Relaxed surfaces of MgLa2O4 (Cmce)

Miller indices refer to the conventional cell with roughly a = 5.5 Å, b = 12.5 Å, c = 5.6 Å. A slab's termination, or an adsorbate's site, needn't be the most stable one. Unless it was free, the lattice is the bulk crystal's, which may come from another functional.

A (100) slab (16 La, 8 Mg and 32 O atoms), relaxed in r2SCAN with the first 28 atoms held:
56
Lattice="5.6002 0 0 0 12.4705 0 0 0 25.283" pbc="T T F"
Mg 0 0 10.575
La 2.861 1.714 10.575
O 5.288 2.215 10.575
O 2.488 4.02 10.575
La 0.061 4.521 10.575
Mg 2.8 6.235 10.575
La 5.539 7.949 10.575
O 3.113 8.45 10.575
O 0.312 10.256 10.575
La 2.739 10.756 10.575
O 1.4 0.173 11.953
O 4.2 6.062 11.953
O 1.4 6.408 11.953
O 4.2 12.298 11.953
Mg 2.8 0 13.33
La 5.539 1.714 13.33
O 3.113 2.215 13.33
O 0.312 4.02 13.33
La 2.739 4.521 13.33
Mg 0 6.235 13.33
La 2.861 7.949 13.33
O 5.288 8.45 13.33
O 2.488 10.256 13.33
La 0.061 10.756 13.33
O 1.4 0.173 14.708
O 4.2 6.062 14.708
O 1.4 6.408 14.708
O 4.2 12.298 14.708
Mg 2.8 0 7.678
Mg 0 6.235 7.678
La 5.504 1.795 7.973
La 2.704 4.44 7.973
La 2.896 8.03 7.973
La 0.096 10.675 7.973
O 3.21 2.248 8.179
O 0.41 3.987 8.179
O 5.19 8.483 8.179
O 2.39 10.222 8.179
O 1.37 0.207 9.114
O 4.171 6.028 9.114
O 1.43 6.442 9.114
O 4.23 12.263 9.114
O 5.335 2.117 15.92
O 2.534 4.119 15.92
O 3.066 8.352 15.92
O 0.266 10.354 15.92
La 2.88 1.778 15.966
La 0.08 4.457 15.966
La 5.52 8.014 15.966
La 2.72 10.692 15.966
Mg 0 0 16.106
Mg 2.8 6.235 16.106
O 2.058 0.042 17.461
O 4.858 6.193 17.461
O 0.742 6.278 17.461
O 3.542 12.428 17.461

A (001) slab (8 La, 4 Mg and 16 O atoms), relaxed in r2SCAN:
28
Lattice="5.5103 0 0 -2.7551 6.2352 0 0 0 26.8404" pbc="T T F"
O 1.87 6.233 8.2
Mg 0.117 6.233 9.233
La -0.084 1.77 9.4
O 2.689 2.112 9.443
O -0.068 4.122 9.444
La 2.673 4.466 9.401
O 1.217 0 10.411
O 3.982 0 10.843
Mg 5.5 0.002 12.044
La 2.717 1.715 12.018
O -0.006 2.182 12.005
O 2.749 4.056 12.009
La -0.039 4.521 12.019
O 1.49 0.003 13.272
O 4.246 0.003 13.568
Mg 2.745 0.002 14.797
La -0.038 1.715 14.823
O 2.749 2.182 14.836
O -0.006 4.056 14.832
La 2.716 4.521 14.821
O 1.227 0 15.997
O 3.972 0 16.43
La 2.671 1.77 17.441
O -0.067 2.112 17.397
O 2.687 4.122 17.397
La -0.082 4.466 17.439
Mg -2.638 6.233 17.608
O -0.885 6.233 18.64

A (010) slab (16 La, 8 Mg and 32 O atoms), relaxed in r2SCAN:
56
Lattice="5.6002 0 0 0 11.0206 0 0 0 26.3051" pbc="T T F"
O 2.397 3.216 7.722
O 0.363 10.515 7.707
O 0.308 5.505 7.869
O 2.479 8.216 7.853
La 0.133 3.096 8.124
La 2.611 10.73 8.114
La 2.687 5.583 8.217
La 0.119 8.212 8.196
O 4.529 1.667 9.579
Mg 2.824 2.719 9.751
O 3.975 4.36 9.834
O 3.929 9.877 9.816
Mg 5.581 11.008 9.772
O 1.706 1.063 9.857
O 4.433 7.119 9.866
Mg 2.801 8.23 10.038
Mg 5.582 5.515 10.054
O 1.157 9.388 10.135
O 1.171 3.878 10.159
O 1.636 6.626 10.184
La 5.494 2.606 11.686
La 2.835 5.33 11.749
La 2.823 10.976 11.69
La 5.51 8.214 11.751
O 5.314 0.125 12.124
O 3.077 2.656 12.136
O 5.267 5.542 12.2
O 3.089 8.384 12.197
O 2.465 0.075 14.083
O 0.283 2.821 14.076
O 2.47 5.547 14.099
O 0.28 8.372 14.104
La 2.714 2.605 14.53
La 0.03 5.356 14.537
La 2.713 8.153 14.531
La 0.04 10.915 14.522
O 4.435 1.109 16.122
O 3.914 3.862 16.126
O 4.433 6.625 16.122
O 3.903 9.379 16.129
Mg 2.76 5.517 16.339
Mg 5.585 8.28 16.331
Mg 2.757 0.007 16.353
Mg 5.587 2.759 16.363
O 1.657 1.664 16.521
O 1.095 4.412 16.548
O 1.648 7.171 16.525
O 1.086 9.935 16.522
La 5.429 0.185 18.103
La 2.908 2.965 18.102
La 5.441 5.729 18.1
La 2.905 8.461 18.099
O 5.165 2.54 18.468
O 3.179 5.321 18.466
O 5.176 8.081 18.463
O 3.165 10.813 18.466

A (111) slab (12 La, 6 Mg and 24 O atoms), relaxed in r2SCAN with the first 18 atoms held:
42
Lattice="6.8168 0 0 -2.2271 7.5343 0 0 0 26.4746" pbc="T T F"
O 2.564 6.703 11.162
Mg 0 0 11.618
O 6.102 1.837 11.566
Mg -1.114 3.767 11.618
O -1.512 5.697 11.67
O 2.026 0.831 12.075
O 0.912 4.134 12.493
La 3.022 5.035 12.936
La 4.135 1.177 13.017
O 4.988 3.523 13.439
O 4.191 7.383 13.543
La 0.454 2.195 13.966
La -0.659 5.871 14.047
O 1.45 6.772 14.49
O 2.564 2.541 14.908
O 3.875 5.209 15.313
Mg 4.59 3.372 15.365
Mg 3.476 7.139 15.365
O 0.302 2.168 7.8
O -0.766 5.942 7.841
Mg 1.302 0.418 7.941
Mg 0.246 4.195 7.929
O 1.898 4.728 8.91
O 2.982 0.912 8.987
La 5.27 1.65 9.304
La 4.102 5.332 9.365
O 0.224 0.091 9.611
O -0.708 3.892 9.664
La 0.485 6.338 10.2
La 1.64 2.555 10.291
O 3.67 3.383 10.917
O 5.228 1.515 15.431
O -0.193 4.077 15.755
O 0.932 0.019 15.961
La 2.942 0.806 16.711
La 1.872 4.503 16.81
O 4.371 3.334 17.473
La 5.137 5.601 17.5
O 3.202 7.059 17.465
La 6.175 1.765 17.567
O 1.469 2.399 17.8
O 0.437 6.113 17.797

A (131) slab (16 La, 8 Mg and 32 O atoms), relaxed in r2SCAN:
56
Lattice="7.8566 0 0 -2.0595 8.5784 0 0 0 26.9285" pbc="T T F"
O -0.057 4.837 8.245
O 3.817 0.534 8.256
O 3.931 6.475 8.329
La 2.022 5.225 8.975
Mg 3.879 2.38 9.062
O 1.965 2.795 9.1
O 5.804 2.769 9.112
La 5.726 5.187 9.051
Mg -0.036 2.916 9.211
La 3.668 8.535 9.351
La 2.062 0.001 9.547
O -0.008 1.125 10.191
O 1.611 6.968 10.53
O 3.784 4.373 10.641
O 6.165 6.799 10.651
O 3.885 1.448 10.773
O 0.007 3.967 11.048
La 1.952 2.649 11.769
La 5.859 2.568 11.799
O 3.838 8.409 11.845
Mg 5.799 8.547 11.919
O 1.957 0.182 12.118
Mg 1.879 8.576 12.087
La -0.076 5.975 12.276
La 3.871 5.923 12.373
O 5.592 4.383 13.268
O -0.262 1.684 13.388
O 1.887 7.165 13.448
O 2.195 4.197 13.54
O 5.843 7.295 13.48
O 4.196 1.498 13.66
La 3.859 8.536 14.555
La -0.051 8.484 14.653
O -0.025 5.699 14.811
Mg 5.851 5.883 14.841
Mg 1.931 5.913 15.009
La 3.93 3.313 15.129
O 3.892 6.05 15.084
La -0.02 3.232 15.159
O 1.926 1.914 15.881
O 5.904 4.433 16.155
O 6.005 1.507 16.287
O 1.565 7.661 16.278
O -1.738 7.491 16.399
O 1.941 4.756 16.738
La -0.129 5.88 17.381
La 4.062 5.924 17.577
Mg 1.969 2.965 17.718
O -0.033 3.086 17.828
O 3.985 3.112 17.816
La 4.063 0.693 17.878
Mg 5.91 3.501 17.867
La -0.09 0.656 17.954
O 3.799 7.984 18.599
O 1.989 1.044 18.683
O 5.972 5.347 18.673
